Relaxed structures from a DFT study of these cases:
- Cl on S's site with added H near the interface of amorphous HfO2 on monolayer MoS2
- Cl on S's site near the interface of amorphous HfO2 on monolayer MoS2

They can include metastable forms and reference structures, such as a clean host or a free molecule. Learned potentials proposed many of the starting structures, and made any amorphous part.

A periodic cell (ClH9Hf46Mo16O96S31, charge -1, net moment 1 μB), relaxed in r2SCAN+rVV10:
199
Lattice="12.6898 0 0 0 10.9897 0 0 0 19.6023" pbc="T T T"
S 7.65 1.181 1.42
S 6.044 3.951 1.42
S 4.428 1.166 1.481
S 10.842 1.196 1.54
S 2.83 3.94 1.486
S 9.25 3.936 1.479
S 12.415 3.927 1.505
S 1.29 6.71 1.5
S 4.418 6.706 1.518
S 7.634 6.687 1.471
S 10.822 6.693 1.484
S 6.039 9.392 1.487
S 9.232 9.456 1.531
S 12.412 9.458 1.518
S 1.362 1.136 1.613
S 2.882 9.521 1.591
Mo 6.048 0.264 2.945
Mo 4.465 3.021 2.938
Mo 7.62 3.02 2.989
Mo 6.043 5.758 3.018
Mo 9.216 5.773 3.026
Mo 7.624 8.5 3.042
Mo 9.202 0.302 3.053
Mo 12.379 0.257 3.119
Mo 1.293 3.02 3.088
Mo 10.816 3.043 3.068
Mo 2.863 5.77 3.056
Mo 12.402 5.772 3.051
Mo 1.275 8.509 3.082
Mo 4.466 8.517 3.082
Mo 10.823 8.516 3.051
Mo 2.995 0.327 3.228
S 7.541 1.212 4.568
S 10.754 1.22 4.641
S 2.939 3.909 4.585
S 6.023 3.879 4.551
S 9.182 3.945 4.579
S 12.397 3.965 4.622
S 1.293 6.667 4.63
S 4.478 6.661 4.603
S 7.621 6.667 4.585
S 10.789 6.676 4.59
S 9.203 9.423 4.576
S 12.391 9.405 4.629
S 6.051 9.47 4.597
S 1.259 1.189 4.667
S 2.871 9.373 4.66
Cl 4.172 0.917 5.504
H 2.618 2.459 6.383
H 8.976 10.144 6.651
H 11.347 7.548 6.808
H 8.959 3.466 7.125
O 2.559 2.41 7.348
O 12.151 7.623 7.34
O 9.161 10.791 7.346
O 11.925 10.775 7.256
O 12.033 2.646 7.429
H 6.247 5.522 7.391
Hf 10.683 1.258 7.475
O 6.674 6.375 7.571
O 1.519 4.843 7.666
O 3.61 6.654 7.692
O 5.295 3.935 7.838
O 8.911 2.896 7.914
O 1.917 9.869 7.944
O 4.316 9.854 7.883
Hf 3.133 0.573 8.274
O 5.159 1.166 8.328
Hf 3.549 4.754 8.305
O 11.019 5.071 8.355
Hf 12.662 9.396 8.381
Hf 0.901 3.023 8.533
O 7.565 9.029 8.504
Hf 0.065 5.971 8.561
Hf 3.249 8.286 8.648
Hf 6.6 2.674 8.663
Hf 5.996 10.276 8.868
O 1.277 7.629 9.071
O 7.509 0.743 9.242
O 1.128 1.183 9.242
Hf 7.2 7.088 9.271
O 10.452 0.804 9.399
O 9.122 6.506 9.432
O 10.726 8.924 9.413
Hf 9.112 10.123 9.394
O 7.476 4.496 9.569
Hf 9.611 4.471 9.616
O 5.303 8.143 9.598
O 2.91 3.273 9.66
O 0.544 4.409 9.954
O 3.729 5.591 10.196
O 3.205 0.202 10.266
O 0.443 9.82 10.339
O 5.972 2.613 10.537
O 12.195 6.653 10.468
O 11.152 3.27 10.584
O 3.056 8.351 10.769
O 5.827 10.634 10.802
Hf 10.22 7.435 10.949
O 8.46 8.615 10.865
O 8.585 2.732 10.988
O 6.513 6.296 11.126
Hf 1.206 0.599 11.171
Hf 0.867 8.06 11.183
O 8.9 0.016 11.308
Hf 10.336 1.633 11.294
Hf 4.629 7.04 11.306
Hf 7.137 1.139 11.428
O 10.255 5.418 11.388
Hf 2.985 4.073 11.511
Hf 6.869 4.234 11.574
Hf 12.192 4.783 11.7
Hf 4.066 10.257 11.854
O 1.527 5.475 12.007
O 1.821 2.361 12.109
O 11.65 8.37 12.136
O 12.08 0.835 12.165
O 4.925 4.307 12.324
O 5.242 8.677 12.498
O 2.084 10.315 12.466
Hf 8.284 9.374 12.773
O 4.558 0.695 13.047
O 6.9 2.501 13.041
O 8.23 4.747 13.04
O 9.31 7.471 13
O 1.521 7.958 13.035
O 3.775 6.618 13.144
O 7.162 10.957 13.185
O 9.841 1.779 13.278
O 12.325 3.639 13.386
O 9.98 9.919 13.522
O 12.197 6.215 13.631
O 2.822 4.089 13.719
Hf 1.825 6.153 14.007
Hf 11.214 0.446 14.123
Hf 11.083 8.025 14.073
Hf 1.354 2.665 14.156
O 6.054 6.036 14.198
Hf 8.566 3.084 14.299
Hf 5.055 7.825 14.349
Hf 8.088 6.362 14.399
O 7.215 8.392 14.397
Hf 1.627 9.531 14.384
Hf 5.927 0.96 14.457
Hf 4.682 4.547 14.482
O 12.283 9.678 14.541
O 1.745 0.614 14.662
O 3.574 9.164 14.837
O 4.817 2.57 15.144
O 10.027 6.235 15.139
Hf 11.595 4.852 15.187
O 0.968 4.647 15.33
O 12.479 1.83 15.35
O 1.367 7.616 15.378
O 10.221 3.339 15.468
O 7.835 4.601 15.506
O 3.477 5.931 15.484
O 7.55 1.862 15.552
O 5.727 10.364 15.644
O 10.222 0.612 15.791
O 9.975 8.774 15.852
O 2.287 2.669 16.114
O 12.015 6.622 16.416
O 5.272 7.879 16.372
O 7.89 7.001 16.468
O 5.323 4.584 16.59
Hf 7.108 8.963 16.607
O 1.661 9.751 16.638
Hf 1.304 0.793 16.721
Hf 3.922 9.593 16.849
Hf 11.255 2.16 17.045
Hf 4.259 2.531 17.107
Hf 10.197 7.185 17.115
O 8.114 10.606 17.105
O 11.865 4.159 17.163
O 3.368 0.604 17.283
Hf 1.257 4.061 17.305
Hf 7.246 5.14 17.337
Hf 0.848 7.81 17.257
Hf 10.287 10.259 17.333
O 12.101 0.193 17.398
Hf 7.768 1.613 17.533
Hf 3.84 6.078 17.466
O 1.656 6.005 17.835
O 3.084 7.998 17.794
O 5.819 1.638 17.919
O 11.621 8.543 17.923
O 0.572 2.282 18.01
O 3.283 4.088 18.033
O 7.874 3.497 18.118
O 5.672 9.556 18.119
O 9.777 1.328 18.176
O 9.208 5.715 18.208
O 8.955 8.592 18.211
O 5.723 6.159 18.484
H 5.841 10.414 18.537
H 9.575 4.971 18.701
H 5.887 6.808 19.179
H 8.864 8.551 19.173

A periodic cell (ClH9Hf46Mo16O96S31, charge -1, net moment 1 μB), relaxed in r2SCAN+rVV10:
199
Lattice="12.6898 0 0 0 10.9897 0 0 0 19.6023" pbc="T T T"
S 1.554 1.561 1.406
S 4.721 1.572 1.417
S 11.087 1.561 1.447
S 0.011 4.282 1.449
S 11.092 6.998 1.422
S 0.017 9.785 1.398
S 3.185 9.761 1.405
S 9.515 9.807 1.427
S 7.834 1.518 1.521
S 9.488 4.254 1.478
S 1.604 7.013 1.456
S 7.885 7.023 1.462
S 4.743 7.083 1.545
S 3.256 4.279 1.571
S 6.265 4.262 1.569
S 6.339 9.907 1.566
Mo 3.151 0.624 2.882
Mo 11.119 8.859 2.944
Mo 9.53 0.62 2.999
Mo 12.667 0.617 2.978
Mo 1.587 3.376 3.018
Mo 11.102 3.377 3.026
Mo 0.003 6.115 3
Mo 9.493 6.11 3.001
Mo 1.586 8.867 2.977
Mo 7.954 8.854 3.01
Mo 6.186 0.771 3.131
Mo 7.918 3.372 3.057
Mo 3.172 6.156 3.078
Mo 6.33 6.159 3.072
Mo 4.743 8.914 3.056
Mo 4.768 3.222 3.152
S 1.607 1.51 4.483
S 11.086 7.04 4.509
S 0.002 9.764 4.507
S 9.553 9.758 4.505
S 7.968 1.544 4.614
S 11.083 1.526 4.576
S 0.003 4.297 4.57
S 3.169 4.286 4.636
S 6.365 4.319 4.64
S 9.518 4.297 4.589
S 1.561 7.065 4.587
S 4.753 7.088 4.628
S 7.947 7.052 4.595
S 6.362 9.824 4.604
S 3.151 9.854 4.552
Cl 4.995 1.67 5.227
H 2.195 1.996 6.326
H 11.406 7.456 6.718
H 8.911 10.082 6.655
H 8.913 3.381 7.137
O 2.425 2.119 7.272
H 6.222 5.431 7.349
O 11.832 10.661 7.27
O 11.99 2.549 7.45
O 12.134 7.521 7.355
O 9.073 10.728 7.353
Hf 10.623 1.176 7.483
O 6.626 6.288 7.555
O 3.543 6.59 7.643
O 1.469 4.716 7.668
O 5.227 3.849 7.827
O 8.869 2.807 7.922
O 4.213 9.786 7.892
O 1.835 9.777 8.014
O 5.053 1.066 8.344
Hf 3.493 4.701 8.258
Hf 3.037 0.473 8.416
O 10.963 4.965 8.381
Hf 12.575 9.291 8.411
Hf 0.868 2.895 8.547
O 7.484 8.941 8.505
Hf 0.01 5.852 8.57
Hf 6.509 2.573 8.653
Hf 3.174 8.184 8.664
Hf 5.91 10.18 8.878
O 1.219 7.505 9.101
O 7.414 0.644 9.247
O 1.016 1.073 9.32
Hf 7.123 7.002 9.262
O 10.371 0.719 9.403
O 9.037 6.396 9.436
O 10.64 8.829 9.42
Hf 9.03 10.034 9.397
O 2.877 3.136 9.583
O 7.397 4.372 9.566
Hf 9.531 4.366 9.623
O 5.212 8.039 9.589
O 0.519 4.28 9.985
O 3.598 5.51 10.155
O 3.109 0.131 10.369
O 0.358 9.69 10.377
O 5.885 2.507 10.531
O 12.105 6.537 10.461
O 11.071 3.168 10.599
O 2.984 8.251 10.795
O 5.724 10.533 10.813
O 8.371 8.513 10.863
O 8.498 2.627 11.009
Hf 10.13 7.33 10.955
O 6.425 6.187 11.1
Hf 1.091 0.47 11.237
Hf 0.789 7.922 11.204
Hf 10.243 1.534 11.312
Hf 4.539 6.91 11.317
O 8.809 10.905 11.311
Hf 7.041 1.039 11.439
O 10.168 5.314 11.398
Hf 2.846 3.969 11.458
Hf 6.768 4.131 11.565
Hf 12.102 4.679 11.706
Hf 3.982 10.125 11.907
O 1.431 5.411 12.001
O 1.712 2.266 12.101
O 11.558 8.244 12.148
O 11.973 0.722 12.203
O 4.795 4.238 12.265
O 5.184 8.546 12.498
O 2 10.194 12.511
Hf 8.178 9.26 12.779
O 6.782 2.407 13.044
O 8.13 4.643 13.035
O 9.207 7.361 13.002
O 4.467 0.56 13.098
O 1.421 7.853 13.063
O 3.673 6.528 13.15
O 7.072 10.856 13.198
O 9.739 1.662 13.295
O 12.231 3.538 13.389
O 9.874 9.799 13.535
O 12.102 6.107 13.64
O 2.716 3.986 13.688
Hf 1.727 6.045 14.016
Hf 10.98 7.914 14.086
Hf 11.1 0.327 14.158
Hf 1.252 2.561 14.163
O 5.953 5.914 14.176
Hf 8.467 2.983 14.295
Hf 7.986 6.251 14.402
Hf 4.962 7.708 14.359
O 7.119 8.278 14.407
Hf 1.534 9.416 14.418
Hf 5.841 0.841 14.493
Hf 4.576 4.429 14.458
O 12.182 9.559 14.561
O 1.635 0.506 14.675
O 3.496 9.069 14.852
O 4.713 2.459 15.129
O 9.927 6.131 15.143
Hf 11.494 4.747 15.193
O 0.87 4.536 15.334
O 12.371 1.727 15.355
O 1.295 7.502 15.402
O 7.47 1.747 15.549
O 10.119 3.236 15.468
O 7.731 4.49 15.506
O 3.378 5.802 15.475
O 5.644 10.256 15.705
O 10.114 0.499 15.825
O 9.855 8.674 15.884
O 2.183 2.562 16.113
O 11.918 6.534 16.405
O 5.18 7.751 16.371
O 7.785 6.879 16.474
O 5.218 4.466 16.577
Hf 7.027 8.837 16.64
Hf 1.209 0.686 16.73
O 1.576 9.643 16.658
Hf 3.848 9.484 16.878
Hf 11.153 2.054 17.057
Hf 4.16 2.433 17.1
Hf 10.1 7.081 17.121
O 11.758 4.062 17.168
O 8.019 10.489 17.15
O 3.273 0.498 17.296
Hf 1.151 3.956 17.313
Hf 7.143 5.021 17.342
Hf 0.754 7.705 17.274
O 12.008 0.083 17.404
Hf 10.188 10.154 17.392
Hf 7.68 1.503 17.532
Hf 3.739 5.959 17.457
O 1.549 5.898 17.844
O 2.996 7.879 17.796
O 5.734 1.558 17.872
O 11.525 8.438 17.938
O 0.461 2.179 18.007
O 3.171 3.976 18.037
O 7.806 3.39 18.116
O 9.691 1.212 18.203
O 9.097 5.627 18.217
O 8.848 8.47 18.245
O 5.598 9.314 18.176
O 5.602 6.004 18.499
H 9.464 4.894 18.73
H 5.808 10.023 18.8
H 5.721 6.659 19.202
H 8.69 8.259 19.175

A periodic cell (ClH9Hf46Mo16O96S31, charge +2), relaxed in r2SCAN+rVV10:
199
Lattice="12.6898 0 0 0 10.9897 0 0 0 19.6023" pbc="T T T"
S 1.395 1.399 1.508
S 7.706 1.404 1.487
S 10.91 1.416 1.501
S 9.317 4.138 1.488
S 12.509 4.144 1.492
S 2.983 4.172 1.54
S 6.11 4.17 1.502
S 1.399 6.908 1.493
S 4.533 6.944 1.541
S 7.71 6.911 1.477
S 10.91 6.888 1.452
S 2.976 9.685 1.508
S 6.141 9.686 1.527
S 9.321 9.682 1.486
S 12.511 9.66 1.46
S 4.543 1.424 1.568
Mo 9.311 0.508 3.047
Mo 7.715 3.245 3.04
Mo 9.309 5.99 3.016
Mo 12.494 5.987 3.035
Mo 1.388 8.738 3.047
Mo 7.729 8.739 3.044
Mo 10.921 8.728 3.002
Mo 2.941 0.491 3.091
Mo 6.161 0.496 3.085
Mo 12.483 0.481 3.055
Mo 1.391 3.235 3.078
Mo 10.909 3.247 3.058
Mo 4.558 3.278 3.093
Mo 2.967 6.01 3.089
Mo 6.14 6.01 3.06
Mo 4.557 8.77 3.086
S 1.336 1.393 4.618
S 7.744 1.429 4.618
S 10.885 1.409 4.613
S 2.967 4.184 4.646
S 6.164 4.191 4.618
S 9.308 4.172 4.594
S 12.486 4.174 4.615
S 1.366 6.915 4.62
S 4.568 6.93 4.638
S 7.746 6.913 4.596
S 10.887 6.901 4.558
S 2.947 9.645 4.636
S 6.172 9.649 4.638
S 9.341 9.628 4.554
S 12.483 9.624 4.581
Cl 4.56 1.415 4.721
H 9.047 10.13 6.687
H 3.415 2.479 6.937
H 11.19 7.424 6.999
O 2.572 2.048 7.151
H 9.066 3.416 7.157
O 11.885 10.671 7.249
O 12.088 7.509 7.345
O 12.116 2.569 7.374
H 6.275 5.42 7.385
O 9.143 10.821 7.352
O 6.637 6.305 7.544
Hf 10.726 1.22 7.574
O 1.597 4.762 7.621
O 3.613 6.666 7.586
O 5.199 3.808 7.729
O 4.264 9.777 7.845
O 8.991 2.808 7.912
O 1.869 9.755 7.959
O 5.088 1.073 8.241
Hf 3.581 4.822 8.308
O 10.974 4.994 8.325
Hf 3.057 0.421 8.388
Hf 12.594 9.281 8.398
Hf 1.022 2.925 8.458
O 7.534 8.988 8.463
Hf 0.045 5.84 8.555
Hf 6.527 2.58 8.669
Hf 3.213 8.211 8.665
Hf 5.948 10.201 8.866
O 1.256 7.507 9.052
O 7.442 0.691 9.226
O 1.111 1.096 9.24
Hf 7.17 7.052 9.25
O 9.068 6.42 9.415
O 10.669 8.844 9.384
Hf 9.072 10.068 9.401
O 10.47 0.708 9.454
O 7.42 4.369 9.516
O 2.935 3.221 9.561
Hf 9.568 4.393 9.6
O 5.271 8.092 9.583
O 0.507 4.257 9.889
O 3.676 5.575 10.175
O 3.16 0.131 10.338
O 0.407 9.712 10.338
O 12.153 6.545 10.43
O 5.886 2.535 10.521
O 11.08 3.193 10.584
O 3.026 8.276 10.785
O 8.41 8.544 10.836
O 5.758 10.57 10.794
Hf 10.17 7.348 10.941
O 8.513 2.656 11.008
O 6.485 6.217 11.074
Hf 1.129 0.506 11.194
Hf 0.833 7.94 11.177
Hf 10.272 1.571 11.335
Hf 4.61 6.976 11.327
O 8.834 10.941 11.3
Hf 7.063 1.07 11.442
O 10.212 5.34 11.377
Hf 2.933 3.985 11.47
Hf 6.823 4.161 11.553
Hf 12.149 4.681 11.67
Hf 4.022 10.172 11.909
O 1.485 5.4 11.953
O 1.771 2.293 12.068
O 11.604 8.266 12.115
O 12.024 0.756 12.191
O 4.866 4.272 12.278
O 5.239 8.599 12.499
O 2.03 10.247 12.483
Hf 8.228 9.297 12.763
O 6.825 2.442 13.04
O 8.169 4.68 13.03
O 9.249 7.395 12.981
O 1.463 7.881 13.031
O 4.516 0.636 13.06
O 3.725 6.566 13.144
O 7.114 10.886 13.19
O 9.782 1.692 13.306
O 12.278 3.556 13.363
O 9.928 9.832 13.516
O 12.155 6.129 13.604
O 2.776 4.009 13.677
Hf 1.776 6.07 13.984
Hf 11.156 0.353 14.147
Hf 1.306 2.584 14.142
Hf 11.033 7.938 14.058
O 5.999 5.956 14.19
Hf 8.514 3.024 14.289
Hf 8.033 6.29 14.393
Hf 5.011 7.749 14.356
O 7.169 8.323 14.402
Hf 1.577 9.448 14.388
Hf 5.884 0.89 14.469
Hf 4.632 4.46 14.46
O 12.228 9.581 14.555
O 1.685 0.538 14.665
O 3.545 9.118 14.819
O 9.973 6.167 15.123
O 4.773 2.501 15.15
Hf 11.546 4.778 15.16
O 0.918 4.562 15.305
O 12.427 1.761 15.354
O 1.372 7.528 15.372
O 7.506 1.794 15.544
O 10.166 3.273 15.465
O 7.785 4.53 15.513
O 3.422 5.82 15.472
O 5.692 10.303 15.68
O 10.165 0.538 15.819
O 9.893 8.719 15.877
O 2.244 2.594 16.107
O 11.97 6.585 16.352
O 5.227 7.801 16.375
O 7.831 6.932 16.474
O 5.268 4.507 16.611
Hf 7.077 8.902 16.592
O 1.621 9.675 16.635
Hf 1.255 0.721 16.719
Hf 3.878 9.518 16.846
Hf 11.205 2.099 17.041
Hf 4.211 2.457 17.11
Hf 10.15 7.112 17.093
O 11.814 4.108 17.153
Hf 0.802 7.735 17.233
O 8.062 10.539 17.182
O 3.317 0.53 17.31
Hf 1.205 3.991 17.282
Hf 7.178 5.077 17.33
O 12.053 0.126 17.421
Hf 3.784 5.994 17.443
Hf 10.239 10.186 17.359
Hf 7.729 1.565 17.513
O 1.598 5.932 17.842
O 3.049 7.922 17.808
O 5.781 1.568 17.938
O 11.582 8.456 17.936
O 0.521 2.225 18.016
O 3.225 4.004 18.058
O 9.728 1.294 18.205
O 7.796 3.448 18.168
O 9.16 5.662 18.225
O 8.92 8.502 18.245
O 5.634 9.445 18.15
O 5.653 6.123 18.521
H 5.828 10.33 18.498
H 9.544 4.855 18.588
H 5.813 6.993 18.909
H 8.783 8.282 19.171

A periodic cell (ClH9Hf46Mo16O96S31, charge +2), relaxed in r2SCAN+rVV10:
199
Lattice="12.6898 0 0 0 10.9897 0 0 0 19.6023" pbc="T T T"
S 1.412 1.426 1.523
S 7.722 1.427 1.5
S 10.929 1.44 1.516
S 6.126 4.188 1.511
S 9.338 4.16 1.502
S 12.527 4.164 1.508
S 1.415 6.931 1.503
S 7.73 6.936 1.489
S 10.926 6.909 1.463
S 4.546 6.971 1.547
S 2.991 9.712 1.519
S 6.156 9.713 1.537
S 9.337 9.706 1.495
S 12.529 9.685 1.471
S 4.558 1.448 1.58
S 2.999 4.192 1.554
Mo 9.327 6.012 3.03
Mo 12.512 6.011 3.047
Mo 10.938 8.751 3.011
Mo 2.957 0.516 3.107
Mo 6.175 0.522 3.099
Mo 9.328 0.531 3.059
Mo 12.504 0.506 3.069
Mo 1.41 3.259 3.096
Mo 4.574 3.3 3.107
Mo 7.734 3.268 3.051
Mo 10.928 3.268 3.075
Mo 2.983 6.032 3.098
Mo 6.154 6.033 3.061
Mo 1.405 8.76 3.057
Mo 4.573 8.795 3.095
Mo 7.744 8.765 3.055
S 1.358 1.418 4.639
S 10.904 1.428 4.63
S 7.76 1.452 4.631
S 6.184 4.22 4.62
S 9.325 4.194 4.609
S 12.505 4.2 4.631
S 1.385 6.937 4.631
S 7.757 6.934 4.606
S 10.906 6.927 4.57
S 4.586 6.954 4.641
S 12.501 9.644 4.59
S 2.963 9.668 4.649
S 6.185 9.675 4.649
S 9.358 9.651 4.561
Cl 4.571 1.441 4.735
S 2.988 4.209 4.664
H 9.126 10.146 6.666
H 11.249 7.336 7.019
H 9.093 3.327 7.148
O 2.62 1.963 7.156
H 4.622 2.759 7.311
O 11.95 10.628 7.265
O 12.199 2.564 7.356
O 3.449 6.796 7.433
O 12.141 7.435 7.373
O 9.208 10.813 7.359
O 5.202 3.518 7.538
Hf 10.838 1.189 7.595
O 1.695 4.816 7.631
H 6.434 5.262 7.636
O 4.284 9.728 7.825
O 9.03 2.754 7.932
O 5.931 6.004 7.993
O 1.877 9.719 7.988
O 5.189 1.01 8.23
Hf 3.736 4.988 8.185
Hf 3.079 0.409 8.307
Hf 1.23 2.87 8.285
O 11.038 4.942 8.391
O 7.526 8.93 8.424
Hf 12.626 9.22 8.43
Hf 0.123 5.783 8.589
Hf 6.682 2.421 8.716
Hf 3.206 8.2 8.717
Hf 5.942 10.136 8.875
O 1.253 7.489 9.111
O 7.507 0.62 9.231
O 1.162 1.143 9.279
Hf 7.104 7.053 9.331
O 3.12 3.339 9.439
O 8.995 6.366 9.363
O 10.664 8.783 9.372
Hf 9.086 10.028 9.379
O 10.515 0.65 9.464
O 7.397 4.299 9.475
Hf 9.576 4.35 9.602
O 5.263 8.113 9.628
O 0.722 4.212 9.979
O 3.588 5.774 10.006
O 3.193 0.095 10.296
O 12.13 6.502 10.428
O 0.413 9.687 10.363
O 5.917 2.469 10.514
O 11.12 3.176 10.568
O 8.371 8.499 10.801
O 5.817 10.554 10.81
O 8.535 2.614 10.947
Hf 10.153 7.312 10.913
O 3.026 8.261 10.883
O 6.503 6.228 11.1
Hf 1.155 0.493 11.183
Hf 0.824 7.886 11.215
Hf 10.308 1.544 11.314
Hf 2.739 4.044 11.286
O 8.857 10.893 11.294
O 10.188 5.308 11.358
Hf 4.567 6.875 11.416
Hf 7.096 1.04 11.482
Hf 6.76 4.147 11.52
Hf 12.149 4.673 11.64
O 1.456 5.574 11.932
Hf 4.028 10.123 11.852
O 1.766 2.325 12.019
O 4.763 4.482 12.09
O 11.563 8.239 12.091
O 12.042 0.757 12.2
O 5.273 8.562 12.471
O 2.07 10.28 12.505
Hf 8.223 9.287 12.748
O 4.543 0.571 13.045
O 6.776 2.472 13.008
O 8.118 4.68 12.993
O 9.229 7.388 12.956
O 1.412 7.929 13.076
O 7.164 10.909 13.235
O 9.762 1.691 13.273
O 12.288 3.58 13.34
O 3.699 6.626 13.259
O 9.922 9.824 13.508
O 2.733 4.062 13.593
O 12.139 6.149 13.622
Hf 1.734 6.1 14.006
Hf 11.016 7.954 14.047
Hf 11.147 0.361 14.142
Hf 1.309 2.612 14.117
O 5.968 5.989 14.179
Hf 8.497 3.034 14.261
Hf 4.565 4.519 14.424
Hf 8.015 6.289 14.372
Hf 5.045 7.833 14.371
O 7.188 8.334 14.408
Hf 1.576 9.484 14.399
Hf 5.851 0.888 14.466
O 12.216 9.596 14.55
O 1.687 0.569 14.663
O 3.53 9.126 14.847
O 4.748 2.54 15.09
O 9.957 6.192 15.113
Hf 11.525 4.795 15.161
O 12.417 1.78 15.331
O 0.891 4.568 15.296
O 10.15 3.286 15.433
O 1.365 7.549 15.404
O 7.493 1.81 15.512
O 7.78 4.541 15.489
O 3.333 5.737 15.524
O 5.687 10.267 15.648
O 10.15 0.555 15.809
O 9.879 8.737 15.878
O 2.243 2.628 16.085
O 11.953 6.588 16.376
O 5.215 7.794 16.397
O 7.819 6.936 16.467
O 5.255 4.519 16.587
Hf 7.078 8.908 16.611
Hf 1.257 0.748 16.71
O 1.61 9.7 16.653
Hf 3.862 9.528 16.864
Hf 11.2 2.11 17.025
Hf 4.207 2.499 17.069
O 11.797 4.114 17.144
Hf 10.131 7.128 17.091
O 8.053 10.557 17.172
O 3.32 0.556 17.282
Hf 1.196 4.014 17.272
Hf 7.165 5.085 17.311
Hf 0.786 7.751 17.253
O 12.045 0.147 17.405
Hf 10.232 10.204 17.355
Hf 7.729 1.585 17.479
Hf 3.768 6.001 17.458
O 3.032 7.933 17.825
O 5.777 1.582 17.877
O 1.577 5.944 17.868
O 11.557 8.48 17.94
O 0.521 2.245 18.002
O 3.218 4.012 18.064
O 5.627 9.482 18.15
O 9.723 1.309 18.193
O 7.79 3.46 18.151
O 9.143 5.675 18.222
O 8.888 8.518 18.242
O 5.648 6.099 18.529
H 5.818 10.377 18.476
H 9.526 4.87 18.588
H 5.815 6.952 18.948
H 8.748 8.293 19.167
